Relaxed surfaces of Pr4Ru3Rh12Hg9B8 (C2/m)

Miller indices refer to the conventional cell with roughly a = 9.8 Å, b = 5.6 Å, c = 22.4 Å, beta = 100.1°. A slab's termination, or an adsorbate's site, needn't be the most stable one. Unless it was free, the lattice is the bulk crystal's, which may come from another functional.

A (001) slab (8 B, 9 Hg, 4 Pr, 12 Rh and 3 Ru atoms), relaxed in r2SCAN with the first 21 atoms held:
36
Lattice="5.6078 0 0 2.8039 4.8845 0 0 0 35.1439" pbc="T T F"
Rh 2.804 0.872 13.228
Rh 4.209 3.314 13.197
Rh 7.007 3.314 13.197
Pr 5.608 0.874 14.073
B 2.804 2.497 14.503
B 5.608 4.127 14.502
Rh 2.804 0.869 16.04
Rh 4.205 3.312 16.028
Rh 7.011 3.312 16.028
Pr 5.608 0.869 17.403
B 2.804 2.492 17.521
B 5.608 4.133 17.52
Ru 2.804 0.871 18.974
Ru 4.206 3.313 18.974
Ru 7.01 3.313 18.974
B 2.804 2.493 20.429
B 5.608 4.134 20.428
Pr 5.608 0.872 20.546
Rh 2.804 0.873 21.909
Rh 4.207 3.314 21.921
Rh 7.009 3.314 21.921
Hg 2.804 0.891 7.644
Hg 5.608 2.478 7.905
Hg 2.804 4.183 7.902
Hg 2.804 0.867 10.569
Hg 5.608 2.452 10.905
Hg 2.804 4.167 10.906
B 2.804 2.512 23.446
B 5.608 4.117 23.446
Pr 5.608 0.872 23.844
Rh 2.804 0.872 24.709
Rh 4.206 3.315 24.754
Rh 7.01 3.315 24.754
Hg 5.608 2.401 27.04
Hg 2.804 4.23 27.04
Hg 2.804 0.874 27.417

A (11-1) slab (24 B, 27 Hg, 12 Pr, 36 Rh and 9 Ru atoms), relaxed in r2SCAN with the first 43 atoms held:
108
Lattice="5.6321 0 0 -0.6407 22.2162 0 0 0 29.8266" pbc="T T F"
Rh 4.261 3.863 12.224
Hg 2.733 8.984 12.303
Pr 1.446 2.499 12.401
Ru 4.26 0.941 12.603
Pr 0.802 21.599 12.805
Hg 5.148 15.114 12.903
Rh 3.619 20.235 12.981
Pr 0.807 18.297 13.237
Hg -0.267 12.332 13.391
Rh 3.619 17.428 13.351
B 4.27 5.584 13.635
Hg -0.097 9.563 13.849
B 4.274 2.592 14.026
Rh 0.047 6.953 14.272
Rh 2.862 6.984 14.271
B 3.633 21.925 14.401
Hg 2.34 15.212 14.526
Rh 0.05 4.165 14.637
Rh 2.866 4.176 14.634
B 3.628 18.931 14.787
Ru 0.048 1.254 15.014
Ru 2.864 1.254 15.014
Hg 2.544 12.363 15.014
B 1.461 5.794 15.241
Rh 2.222 20.549 15.394
Rh 5.038 20.56 15.392
Hg 2.748 9.514 15.503
B 1.456 2.801 15.628
Rh 2.226 17.741 15.757
Rh 5.041 17.772 15.756
B 0.814 22.133 16.002
Hg 5.186 15.162 16.179
B 0.818 19.141 16.394
Hg -0.277 12.393 16.638
Rh 1.469 7.297 16.678
Pr 4.282 6.428 16.792
Rh 1.469 4.49 17.047
Hg -0.059 9.611 17.125
Pr 4.286 3.126 17.224
Ru 1.469 1.568 17.426
Pr 4.283 0.01 17.628
Hg 2.356 15.742 17.726
Rh 0.827 20.862 17.804
Ru 1.457 0.254 7.929
Hg 2.218 14.592 8.019
Rh 0.793 19.665 8.239
Pr 3.63 21.582 8.187
Hg 2.145 11.557 8.43
Rh 0.781 16.897 8.476
Pr 3.593 17.851 8.534
Hg 1.626 8.574 8.785
B 1.491 4.878 9.156
B 1.467 1.9 9.28
Rh 0.061 6.236 9.368
Rh 2.93 6.215 9.356
Hg 5.07 14.617 9.56
B 0.822 21.287 9.558
Rh 2.873 3.443 9.794
Rh 0.072 3.452 9.792
Hg 4.498 8.739 9.893
B 0.798 18.339 9.899
Hg 4.975 11.666 9.953
Ru 0.049 0.658 10.248
Ru 2.878 0.661 10.245
B 4.309 5.087 10.37
Rh 2.233 19.944 10.583
Rh 5.02 19.935 10.593
B 4.289 2.156 10.84
Rh 2.203 17.145 10.907
Rh 5.033 17.115 10.908
B 3.629 21.504 11.213
Hg 2.318 14.523 11.351
B 3.624 18.504 11.563
Hg 2.312 11.725 11.716
Rh 4.215 6.635 11.822
Pr 1.402 5.842 11.907
Pr 3.679 18.882 18.119
Rh 0.865 18.065 18.192
Hg 2.798 13.009 18.322
B 1.458 6.224 18.453
Hg 2.803 10.213 18.725
B 1.461 3.245 18.808
Rh 0.056 7.615 19.122
Rh 2.879 7.581 19.117
B 1.443 0.359 19.24
Rh 0.073 4.787 19.426
Rh 2.854 4.78 19.435
B 0.782 19.586 19.613
Ru 0.009 1.893 19.829
Ru 2.895 1.89 19.827
Hg 0.127 13.098 20.093
Hg 0.594 15.985 20.144
B 4.289 6.432 20.167
Rh -0.606 21.241 20.216
Rh 2.212 21.25 20.211
Hg 0.074 10.19 20.394
B 4.264 0.49 20.472
B 4.272 3.492 20.47
Rh 2.158 18.505 20.675
Rh 5.028 18.484 20.66
B 3.599 19.816 20.921
Hg 3.464 16.148 21.227
Pr 1.494 7.002 21.517
Rh 4.306 8.02 21.464
Hg 2.961 13.204 21.629
Pr 1.466 3.283 21.74
Rh 4.292 5.124 21.734
Hg 2.874 10.242 22.155

A (110) slab (24 B, 27 Hg, 12 Pr, 36 Rh and 9 Ru atoms), relaxed in r2SCAN with the first 43 atoms held:
108
Lattice="5.6321 0 0 2.1511 22.1211 0 0 0 29.9174" pbc="T T F"
Rh 3.57 16.147 12.372
Pr 6.39 17.02 12.45
Rh 3.571 18.967 12.624
Hg 2.7 7.954 12.747
Pr 6.386 20.337 12.749
Hg 2.496 10.841 12.891
Ru 3.571 21.901 12.891
Pr 4.238 1.345 13.034
Hg 2.292 13.728 13.035
Rh 1.421 2.715 13.159
Pr 4.233 4.662 13.332
Rh 1.421 5.534 13.41
B 3.579 17.301 14.102
Hg 5.524 7.695 14.352
B 3.584 20.307 14.377
Hg 5.307 10.517 14.482
B 1.434 1.082 14.64
Hg 5.137 13.319 14.639
Rh 2.178 15.928 14.789
Rh 4.993 15.959 14.795
B 1.43 4.087 14.91
Rh 2.174 18.747 15.047
Rh 4.99 18.759 15.047
Ru 2.175 21.682 15.313
Ru 4.991 21.682 15.313
Rh 2.842 2.483 15.579
Rh 5.658 2.495 15.579
B 6.402 17.155 15.716
Rh 2.839 5.284 15.831
Rh 5.654 5.314 15.837
Hg 2.694 7.923 15.987
B 6.398 20.161 15.986
Hg 2.525 10.726 16.144
B 4.247 0.936 16.249
Hg 2.307 13.547 16.274
B 4.252 3.941 16.524
Rh 6.411 15.708 17.216
Pr 3.598 16.581 17.294
Rh 6.411 18.528 17.467
Hg 5.54 7.515 17.591
Pr 3.594 19.897 17.592
Hg 5.336 10.402 17.735
Ru 6.412 21.462 17.735
Hg 5.461 8.26 7.722
Hg 5.739 11.264 7.935
Rh 6.379 19.387 7.958
Ru 4.233 0.196 8.069
Pr 3.562 20.343 8.16
Rh 4.224 3.17 8.396
Pr 1.412 1.656 8.469
Rh 4.19 5.958 8.549
Pr 1.361 5.232 8.594
Hg 6.298 14.255 8.729
Hg 3.446 14.101 9.065
B 6.354 17.797 9.319
Hg 2.728 8.243 9.42
B 6.375 20.771 9.443
Hg 2.832 11.2 9.491
B 4.233 1.516 9.658
Rh 2.148 16.475 9.79
Rh 4.954 16.433 9.854
B 4.215 4.511 10.009
Rh 2.14 19.172 10.311
Rh 4.968 19.158 10.303
Ru 4.98 22.105 10.472
Ru 7.78 22.103 10.474
Rh 2.818 2.945 10.763
Rh 5.643 2.934 10.763
B 3.539 17.575 10.842
Rh 5.618 5.736 10.981
Rh 2.812 5.772 10.976
Hg 5.519 8.388 11.115
Hg 5.524 11.205 11.229
B 3.559 20.618 11.176
B 1.408 1.361 11.422
Hg 5.133 13.999 11.616
B 1.419 4.385 11.671
Pr 1.431 0.933 17.813
Rh 4.245 2.283 17.981
Hg 5.457 13.214 18.078
Pr 1.467 4.305 18.235
Rh 4.288 5.093 18.27
B 6.393 16.842 18.927
B 6.39 19.844 19.233
B 4.224 0.623 19.481
Rh 4.978 15.488 19.599
Rh 2.153 15.513 19.704
B 4.209 3.619 19.756
Hg 3.117 10.026 19.865
Hg 2.963 12.934 19.882
Rh 2.181 18.329 19.893
Rh 4.951 18.321 19.882
Hg 4.065 7.242 20.193
Ru 2.15 21.213 20.157
Ru 4.983 21.211 20.151
Rh 2.813 1.99 20.387
Rh 5.637 1.984 20.383
B 3.567 19.759 20.455
B 1.412 0.509 20.626
B 3.579 16.703 20.613
Rh 2.829 4.767 20.751
Rh 5.583 4.754 20.763
B 1.393 3.439 21.033
Hg 1.271 7.175 21.042
Hg 6 10.324 21.117
Hg 5.948 13.445 21.547
Rh 3.7 15.206 21.924
Pr 6.326 16.704 21.888

A (100) slab (24 B, 27 Hg, 12 Pr, 36 Rh and 9 Ru atoms), relaxed in r2SCAN with the first 40 atoms held:
108
Lattice="5.6078 0 0 0 22.3933 0 0 0 29.693" pbc="T T F"
Pr 0 2.421 12.302
Hg 0 14.956 12.299
Ru 2.804 0.875 12.585
Hg 0 12.072 12.585
Hg 0 9.188 12.872
Pr 0 21.723 12.869
Rh 2.804 20.382 13.113
B 2.804 5.566 13.384
Pr 0 18.446 13.461
Rh 2.804 17.615 13.614
B 2.804 2.596 13.92
Hg 2.804 14.985 13.924
Rh 1.399 6.997 13.953
Rh 4.209 6.997 13.953
Hg 2.804 12.19 14.234
B 2.804 22.129 14.442
Rh 1.403 4.212 14.459
Rh 4.205 4.212 14.459
Hg 2.804 9.369 14.493
Ru 1.402 1.313 14.988
Ru 4.206 1.313 14.988
B 0 5.859 14.987
B 2.804 19.161 14.989
B 0 2.891 15.534
Hg 0 15.651 15.483
Rh 1.401 20.808 15.518
Rh 4.207 20.808 15.518
Hg 0 12.829 15.742
Rh 1.405 18.023 16.023
Rh 4.203 18.023 16.023
B 0 0.03 16.056
Hg 0 10.035 16.053
Rh 0 7.404 16.362
Pr 2.804 6.573 16.516
B 0 19.454 16.592
Rh 0 4.638 16.863
Pr 2.804 3.297 17.108
Hg 2.804 15.831 17.105
Ru 0 1.751 17.391
Hg 2.804 12.948 17.391
Hg 2.804 11.13 7.755
Hg 2.804 8.108 7.872
Ru 0 22.383 7.938
Pr 2.804 21.502 8.224
Rh 0 19.617 8.389
Rh 0 16.94 8.671
Pr 2.804 17.807 8.76
B 0 4.63 8.917
Hg 0 14.251 8.916
Rh 1.429 5.972 9.061
Rh 4.179 5.972 9.061
B 0 1.673 9.226
Hg 0 8.378 9.259
Hg 0 11.337 9.365
B 0 21.268 9.629
Rh 1.399 3.233 9.653
Rh 4.209 3.233 9.653
B 0 18.331 10.123
Ru 1.409 0.468 10.245
Ru 4.198 0.468 10.245
B 2.804 4.919 10.15
Hg 2.804 14.772 10.535
Rh 1.417 19.95 10.733
Rh 4.191 19.95 10.733
B 2.804 2 10.771
Hg 2.804 11.94 10.914
Hg 2.804 9.126 11.212
Rh 1.389 17.147 11.169
Rh 4.219 17.147 11.169
B 2.804 21.547 11.289
Rh 2.804 6.5 11.538
Pr 0 5.74 11.636
B 2.804 18.561 11.77
Rh 2.804 3.762 12.064
Pr 2.804 0.142 17.57
Hg 2.804 10.067 17.699
Rh 0 21.247 17.898
B 0 6.455 18.195
Rh 0 18.486 18.424
Pr 2.804 19.236 18.361
B 0 3.491 18.677
Rh 1.411 7.868 18.804
Rh 4.196 7.868 18.804
Hg 0 15.869 18.808
B 0 0.625 19.248
Rh 1.385 5.057 19.231
Rh 4.223 5.057 19.231
Hg 0 13.086 19.217
Hg 0 10.25 19.4
Ru 1.437 2.184 19.755
Ru 4.17 2.184 19.755
B 0 20.033 19.789
B 2.804 6.72 19.88
B 2.804 3.795 20.336
Rh 1.399 21.732 20.279
Rh 4.209 21.732 20.279
B 2.804 0.799 20.417
Hg 2.804 13.794 20.641
Hg 2.804 16.641 20.895
Rh 1.383 19.035 20.919
Rh 4.225 19.035 20.919
Hg 2.804 10.913 20.989
B 2.804 20.363 21.123
Pr 0 7.294 21.227
Rh 2.804 8.229 21.24
Rh 2.804 5.462 21.526
Pr 0 3.614 21.624
Hg 0 16.866 22.064
